Relaxed point defects in Fe3MnCo4 (R-3m)

Each is one defect in a periodic cell, named by the atoms that it adds and removes. Nearby atoms may have rearranged, and its site needn't be the most stable one. Unless it was free, the lattice is the bulk crystal's, which may come from another functional.

One Mn vacancy (Co44Fe33Mn10, net moment 206.5 μB), relaxed in r2SCAN:
87
Lattice="-8.0453 -2.3225 6.5669 -2.0113 -8.1287 -6.5669 8.0453 -6.9675 0" pbc="T T T"
Co -0.004 -9.284 -5.776
Fe 4.024 -13.925 -4.921
Fe 2.006 -10.454 -4.906
Fe -2.009 -10.45 -4.909
Co 4.024 -11.607 -4.156
Co -0.02 -11.624 -4.127
Co -2.011 -8.124 -4.137
Co 2.013 -8.125 -4.135
Mn 2.009 -12.772 -3.287
Mn -4.021 -9.285 -3.283
Mn -0.003 -9.291 -3.283
Mn 4.027 -9.282 -3.288
Mn -2.009 -5.802 -3.285
Co -0.018 -13.934 -2.434
Co -6.028 -10.46 -2.433
Co -2.016 -10.46 -2.428
Co 2.014 -10.448 -2.43
Co 6.039 -10.443 -2.435
Co -4.021 -6.964 -2.434
Co 0.004 -6.964 -2.43
Fe -4.022 -11.661 -1.673
Fe 0 -11.613 -1.658
Fe 4.026 -11.61 -1.661
Fe -6.036 -8.129 -1.661
Fe -2.009 -8.13 -1.652
Fe 2.02 -8.123 -1.659
Fe 6.038 -8.137 -1.65
Fe 0.008 -4.64 -1.653
Co -6.047 -12.763 -0.77
Co -1.997 -12.762 -0.769
Co 2.015 -12.773 -0.79
Co -8.056 -9.281 -0.796
Co -4.019 -9.296 -0.793
Co 0.005 -9.287 -0.789
Co 4.027 -9.284 -0.795
Co -2.007 -5.806 -0.781
Co 2.026 -5.799 -0.794
Co 0.003 -2.316 -0.792
Fe -4.023 -13.922 -0.083
Fe -2.008 -17.411 -0.004
Fe 0.005 -13.934 0.001
Fe 2.021 -10.453 0.001
Fe -6.036 -10.445 -0.003
Fe -2.009 -10.443 0.005
Fe -4.016 -6.971 -0.005
Fe 0.006 -6.964 -0.003
Fe 4.025 -6.961 -0.005
Fe -2.008 -3.481 -0.007
Fe 2.009 -3.484 0.005
Co -2.019 -15.086 0.78
Co -4.02 -11.612 0.787
Co 0.008 -11.607 0.797
Co -6.029 -8.127 0.789
Co -2.004 -8.127 0.833
Co 2.017 -8.126 0.79
Co 6.036 -8.117 0.784
Co -4.01 -4.652 0.799
Co -0.004 -4.651 0.802
Co 4.029 -4.641 0.779
Fe -4.029 -9.303 1.641
Fe 0.024 -9.303 1.647
Fe -2.01 -12.766 1.66
Fe -8.047 -9.284 1.654
Fe 4.026 -9.29 1.655
Fe -6.019 -5.807 1.661
Fe -2.007 -5.795 1.687
Fe 2.007 -5.804 1.659
Co 2.037 -10.461 2.44
Co -8.039 -6.962 2.432
Co -3.98 -7.01 2.436
Co -0.032 -7.01 2.437
Co 4.023 -6.964 2.426
Co -2.008 -3.456 2.407
Co -2.005 -10.385 2.456
Mn 0.009 -11.604 3.286
Mn -6.026 -8.126 3.285
Co -2.006 -8.065 3.298
Mn 2.014 -8.13 3.286
Mn -3.931 -4.689 3.315
Mn -0.086 -4.687 3.317
Co -3.979 -9.262 4.117
Co -0.035 -9.261 4.12
Co -6.01 -5.803 4.136
Fe -3.979 -6.932 4.903
Fe -0.039 -6.931 4.903
Fe -6.032 -3.48 4.907
Co -2.009 -8.129 5.724

One Fe vacancy (Co44Fe32Mn11, net moment 206 μB), relaxed in r2SCAN:
87
Lattice="-8.0453 -2.3225 6.5669 -2.0113 -8.1287 -6.5669 8.0453 -6.9675 0" pbc="T T T"
Co -2.008 -8.132 -6.493
Co -0.01 -9.282 -5.803
Fe 4.057 -13.956 -4.889
Fe -2.008 -10.412 -4.889
Fe 2.008 -10.449 -4.907
Co -0.005 -11.596 -4.134
Co 4.03 -11.627 -4.136
Co 1.997 -8.132 -4.136
Mn 2.006 -12.768 -3.284
Mn 4.019 -9.297 -3.286
Mn -3.929 -9.237 -3.311
Mn -0.089 -9.237 -3.31
Mn -2.011 -5.912 -3.31
Co 0.001 -13.936 -2.428
Co -2.01 -10.477 -2.407
Co 6.034 -10.477 -2.44
Co -6.01 -10.439 -2.44
Co 1.99 -10.439 -2.439
Co -4.048 -6.953 -2.407
Co 0.025 -6.953 -2.406
Fe -4.021 -11.61 -1.657
Fe 0.002 -11.609 -1.654
Fe 4.017 -11.609 -1.659
Fe -6.033 -8.133 -1.654
Fe -2.011 -8.128 -1.695
Fe 2.011 -8.132 -1.655
Fe 6.031 -8.145 -1.666
Fe 0 -4.642 -1.653
Co -6.028 -12.775 -0.79
Co -2.009 -12.78 -0.786
Co 2.006 -12.772 -0.786
Co -8.057 -9.3 -0.781
Co -4.018 -9.288 -0.796
Co -0.003 -9.286 -0.793
Co 4.024 -9.292 -0.791
Co -2.012 -5.809 -0.796
Co 2.018 -5.804 -0.784
Co 0.006 -2.307 -0.782
Fe -4.022 -13.939 0.001
Fe 0.003 -13.938 0.003
Fe -2.011 -10.453 0.008
Fe -6.028 -10.448 -0.002
Fe 2.009 -10.449 -0.002
Fe -4.024 -6.969 0.008
Fe 0.001 -6.963 0.009
Fe 4.026 -6.967 0.001
Fe -2.007 -3.489 -0.004
Fe 2.016 -3.486 0.003
Co -2.009 -15.117 0.766
Co -4.021 -11.616 0.791
Co 0.001 -11.614 0.795
Co -6.041 -8.135 0.795
Co -2.01 -8.129 0.786
Co 2.015 -8.128 0.794
Co 6.052 -8.123 0.763
Co -4.022 -4.643 0.791
Co 0.004 -4.634 0.795
Co 4.034 -4.65 0.794
Fe -2.01 -12.787 1.66
Fe -8.076 -9.311 1.679
Fe -4.024 -9.293 1.655
Fe 0.002 -9.291 1.658
Fe 4.034 -9.285 1.657
Fe -6.035 -5.81 1.659
Fe -2.009 -5.802 1.653
Fe 2.018 -5.804 1.661
Co -2.009 -10.457 2.435
Co 2.015 -10.45 2.433
Co -8.053 -6.983 2.435
Co -4.019 -6.968 2.434
Co 0.004 -6.97 2.436
Co 4.041 -6.968 2.434
Co -2 -3.468 2.429
Mn 0.003 -11.617 3.289
Mn -6.029 -8.129 3.285
Mn -2.006 -8.134 3.286
Mn 2.017 -8.13 3.289
Mn -4.014 -4.642 3.282
Mn 0.002 -4.646 3.283
Co -4.019 -9.294 4.137
Co -6.028 -5.806 4.139
Co -2.008 -5.808 4.136
Co 0.005 -9.294 4.184
Fe -4.015 -6.971 4.914
Fe 0.003 -6.964 4.906
Fe -6.016 -3.483 4.901
Co -1.992 -8.143 5.784

One Co vacancy (Co43Fe33Mn11, net moment 205.4 μB), relaxed in r2SCAN:
87
Lattice="-8.0453 -2.3225 6.5669 -2.0113 -8.1287 -6.5669 8.0453 -6.9675 0" pbc="T T T"
Fe -2.01 -8.131 -6.473
Co 0.015 -9.296 -5.796
Fe 4.065 -13.961 -4.895
Fe 2.01 -10.451 -4.907
Fe -2.01 -10.4 -4.895
Co -0.005 -11.598 -4.134
Co 4.028 -11.625 -4.136
Co 1.998 -8.131 -4.136
Mn 2.005 -12.769 -3.286
Mn 4.017 -9.296 -3.286
Mn -3.929 -9.235 -3.317
Mn -0.094 -9.234 -3.316
Mn -2.013 -5.915 -3.316
Co -0.001 -13.934 -2.43
Co -2.012 -10.476 -2.409
Co 6.031 -10.476 -2.441
Co -6.012 -10.438 -2.441
Co 1.988 -10.439 -2.44
Co -4.05 -6.952 -2.409
Co 0.023 -6.952 -2.408
Fe -4.023 -11.609 -1.658
Fe -0.001 -11.608 -1.655
Fe 4.016 -11.608 -1.661
Fe -6.036 -8.132 -1.655
Fe -2.013 -8.127 -1.696
Fe 2.009 -8.131 -1.657
Fe 6.038 -8.138 -1.659
Fe -0.003 -4.641 -1.655
Co -6.029 -12.774 -0.792
Co -2.012 -12.776 -0.789
Co 2.005 -12.771 -0.788
Co -8.049 -9.293 -0.784
Co -4.019 -9.287 -0.798
Co -0.006 -9.285 -0.795
Co 4.019 -9.292 -0.793
Co -2.014 -5.81 -0.798
Co 2.015 -5.803 -0.787
Co 0.003 -2.318 -0.784
Fe -4.024 -13.938 -0.001
Fe 0.001 -13.936 0.002
Fe -2.012 -10.451 0.006
Fe -6.029 -10.447 -0.003
Fe 2.006 -10.448 -0.003
Fe -4.027 -6.968 0.006
Fe -0.001 -6.962 0.007
Fe 4.023 -6.966 0
Fe -2.01 -3.489 -0.005
Fe 2.015 -3.486 0.002
Co -2.011 -15.085 0.773
Co -4.023 -11.614 0.79
Co -0.002 -11.613 0.794
Co -6.043 -8.134 0.794
Co -2.012 -8.128 0.783
Co 2.012 -8.127 0.793
Co 6.023 -8.137 0.77
Co -4.025 -4.643 0.79
Co 0.002 -4.634 0.794
Co 4.032 -4.649 0.794
Fe -2.012 -12.782 1.66
Fe -8.088 -9.315 1.673
Fe -4.027 -9.293 1.653
Fe -0.001 -9.29 1.66
Fe 4.027 -9.286 1.658
Fe -6.039 -5.809 1.659
Fe -2.011 -5.8 1.652
Fe 2.016 -5.802 1.66
Co -2.012 -10.455 2.433
Co 2.012 -10.451 2.43
Co -8.054 -6.98 2.434
Co -4.021 -6.967 2.433
Co 0.001 -6.967 2.433
Co 4.036 -6.967 2.433
Co -2.004 -3.469 2.429
Mn 0 -11.617 3.288
Mn -6.032 -8.128 3.283
Mn -2.009 -8.132 3.284
Mn 2.016 -8.128 3.288
Mn -4.017 -4.64 3.282
Mn 0 -4.645 3.282
Co -4.022 -9.293 4.135
Co -6.031 -5.806 4.136
Co -2.01 -5.807 4.135
Co 0.002 -9.293 4.156
Fe -4.017 -6.97 4.913
Fe 0 -6.974 4.912
Fe -6.028 -3.477 4.908
Co -2.005 -8.136 5.782
